Relaxed surfaces of Hf2CO (R-3m)

Miller indices refer to the conventional cell with roughly a = 3.3 Å, c = 15.7 Å. A slab's termination, or an adsorbate's site, needn't be the most stable one. Unless it was free, the lattice is the bulk crystal's, which may come from another functional.

A (0001) slab (6 C, 12 Hf and 6 O atoms), relaxed in r2SCAN:
24
Lattice="3.245 0 0 0 5.6205 0 0 0 31.0645" pbc="T T F"
O 0 0.065 7.809
Hf 1.623 4.701 8.789
Hf 0 1.81 8.904
C 1.623 0.919 10.207
C 0 3.768 10.187
Hf 1.623 2.832 11.392
Hf 0 5.605 11.422
O 0 1.895 12.831
O 1.623 4.66 12.845
Hf 1.623 0.939 14.32
Hf 0 3.746 14.32
C 0 0 15.532
C 1.623 2.81 15.532
Hf 0 1.874 16.744
Hf 1.623 4.682 16.744
O 1.623 0.96 18.219
O 0 3.726 18.233
Hf 0 0.015 19.642
Hf 1.623 2.788 19.673
C 0 1.852 20.878
C 1.623 4.702 20.857
Hf 0 3.811 22.16
Hf 1.623 0.919 22.276
O 0 5.556 23.256

A (0001) slab (3 C, 6 Hf and 3 O atoms), relaxed in r2SCAN with the first 4 atoms held:
12
Lattice="3.245 0 0 -1.6225 2.8103 0 0 0 29.5994" pbc="T T F"
Hf 0 1.874 12.855
C 1.623 0.937 14.067
Hf 0 0 15.279
O 0 1.874 16.745
Hf 0 0 7.454
C 0 1.874 8.743
Hf 1.623 0.937 9.931
O 0 0 11.402
Hf 1.623 0.937 18.136
C 0 0 19.367
Hf 0 1.874 20.765
O 1.623 0.937 21.716
